Relaxed point defects in Nb2Te3SeI4 (P1)

Each is one defect in a periodic cell, named by the atoms that it adds and removes. Nearby atoms may have rearranged, and its site needn't be the most stable one. Unless it was free, the lattice is the bulk crystal's, which may come from another functional.

One interstitial H atom (HI20Nb10Se5Te15, charge +1), loosely relaxed in r2SCAN+rVV10:
51
Lattice="7.9107 -4.5393 7.2248 -0.0194 -12.5078 0.0113 10.2417 -1.7141 -7.2558" pbc="T T T"
I 8.907 -10.562 -5.569
I 8.902 -5.341 -5.595
Te 10.145 -14.229 -4.86
Te 14.538 -12.499 -2.455
Te 10.916 -6.252 -2.466
Te 7.184 -12.493 -2.385
Te 3.631 -6.254 -2.443
I 15.83 -16.17 -1.661
I 12.241 -15.113 -1.678
I 12.23 -9.893 -1.67
I 15.879 -8.85 -1.686
I 8.605 -8.829 -1.671
I 8.589 -3.685 -1.669
I 5 -2.58 -1.678
I 4.958 -9.914 -1.646
Te 9.556 -12.479 -1.201
Te 2.178 -12.497 -0.908
Te 16.714 -12.494 -0.921
Te 5.823 -6.242 -0.943
Te 13.096 -6.244 -0.946
Nb 7.311 -14.1 -0.018
Nb 14.52 -14.014 -0.029
Nb 14.52 -10.974 -0.028
Nb 7.298 -10.897 -0.016
Nb 3.633 -7.755 -0.01
Nb 10.911 -7.762 -0.028
Nb 3.626 -4.726 -0.021
Nb 10.902 -4.731 -0.033
H 8.077 -12.496 0.435
Se 5.325 -12.496 0.736
Se 12.513 -12.49 0.78
Se 1.641 -6.234 0.839
Se 8.901 -6.246 0.801
Se 16.158 -6.244 0.78
I 13.155 -16.136 1.628
I 9.592 -15.041 1.621
I 9.566 -9.944 1.602
I 5.977 -8.83 1.636
I 13.215 -8.823 1.629
I 5.935 -3.624 1.614
I 2.346 -2.569 1.646
I 2.291 -9.885 1.652
Te 14.414 -12.498 2.372
Te 3.573 -6.242 2.398
Te 10.816 -6.248 2.375
Te 7.064 -12.518 2.498
Te 7.928 -4.534 4.785
I 9.269 -13.389 5.569
I 9.252 -8.203 5.579
Nb 7.893 -15.519 7.223
Nb 7.921 -6.053 7.207

One interstitial H atom (HI20Nb10Se5Te15, charge -1), loosely relaxed in r2SCAN+rVV10:
51
Lattice="7.9107 -4.5393 7.2248 -0.0194 -12.5078 0.0113 10.2417 -1.7141 -7.2558" pbc="T T T"
Nb 10.222 -12.718 -7.221
Nb 10.24 -3.235 -7.236
I 8.903 -10.549 -5.565
I 8.861 -5.368 -5.588
Te 10.132 -14.237 -4.818
Te 7.249 -12.523 -2.451
Te 14.523 -12.521 -2.455
Te 10.845 -6.245 -2.47
I 12.213 -15.105 -1.669
I 4.941 -9.932 -1.673
I 12.191 -9.914 -1.681
I 8.584 -8.853 -1.701
I 15.844 -8.838 -1.665
I 8.568 -3.656 -1.654
I 4.988 -2.598 -1.688
I 15.815 -16.186 -1.632
Te 13.034 -6.246 -0.961
Te 2.173 -12.52 -0.863
Te 9.436 -12.5 -0.942
Te 16.699 -12.504 -0.923
Te 5.942 -6.259 -0.839
Nb 3.687 -4.77 -0.06
Nb 7.245 -14.02 -0.016
Nb 14.499 -14.02 -0.019
Nb 7.234 -10.985 -0.036
Nb 14.486 -10.989 -0.037
Nb 3.692 -7.751 -0.047
Nb 10.833 -7.752 -0.047
Nb 10.83 -4.742 -0.033
Se 5.246 -12.499 0.81
Se 12.482 -12.503 0.779
Se 1.669 -6.256 0.751
Se 16.141 -6.254 0.821
Se 8.796 -6.245 0.839
I 13.144 -16.152 1.624
I 9.557 -15.093 1.649
I 9.526 -9.875 1.575
I 13.179 -8.84 1.603
I 2.274 -9.898 1.68
I 5.931 -8.916 1.684
I 5.907 -3.561 1.677
I 2.312 -2.609 1.666
Te 7.171 -12.494 2.379
Te 14.371 -12.49 2.385
Te 3.568 -6.255 2.362
Te 10.814 -6.257 2.351
H 9.619 -10.858 4.505
Te 11.344 -10.822 4.737
Te 7.929 -4.548 4.818
I 9.212 -13.486 5.623
I 9.208 -8.141 5.603

One interstitial H atom (HI20Nb10Se5Te15, atomic moments summing to 0.8 μB), loosely relaxed in r2SCAN+rVV10:
51
Lattice="7.9107 -4.5393 7.2248 -0.0194 -12.5078 0.0113 10.2417 -1.7141 -7.2558" pbc="T T T"
Nb 10.21 -12.718 -7.229
Nb 10.227 -3.231 -7.243
I 8.911 -10.548 -5.569
I 8.873 -5.364 -5.593
Te 10.131 -14.236 -4.819
Te 7.256 -12.518 -2.458
Te 14.515 -12.519 -2.454
Te 10.866 -6.249 -2.464
I 12.213 -15.104 -1.667
I 4.924 -9.955 -1.67
I 12.192 -9.912 -1.68
I 8.572 -8.838 -1.686
I 15.841 -8.841 -1.673
I 4.972 -2.58 -1.681
I 15.815 -16.185 -1.639
I 8.553 -3.679 -1.649
Te 13.054 -6.25 -0.952
Te 2.162 -12.52 -0.877
Te 9.438 -12.503 -0.943
Te 16.695 -12.506 -0.931
Te 5.888 -6.263 -0.715
Nb 3.658 -7.825 -0.066
Nb 3.657 -4.699 -0.074
Nb 7.25 -14.021 -0.021
Nb 14.501 -14.022 -0.017
Nb 7.24 -10.99 -0.035
Nb 14.491 -10.985 -0.034
Nb 10.857 -7.756 -0.039
Nb 10.855 -4.738 -0.031
Se 1.668 -6.252 0.696
Se 5.244 -12.502 0.809
Se 12.488 -12.499 0.783
Se 16.136 -6.251 0.826
Se 8.849 -6.243 0.857
I 13.157 -16.146 1.629
I 9.554 -15.097 1.65
I 9.523 -9.876 1.587
I 13.191 -8.847 1.612
I 5.909 -3.6 1.649
I 2.324 -2.602 1.647
I 2.274 -9.889 1.66
I 5.922 -8.891 1.658
Te 3.537 -6.261 2.334
Te 7.167 -12.501 2.381
Te 14.381 -12.487 2.387
Te 10.84 -6.253 2.365
H 9.636 -10.842 4.563
Te 11.352 -10.818 4.742
Te 7.914 -4.549 4.811
I 9.212 -13.485 5.601
I 9.207 -8.139 5.589
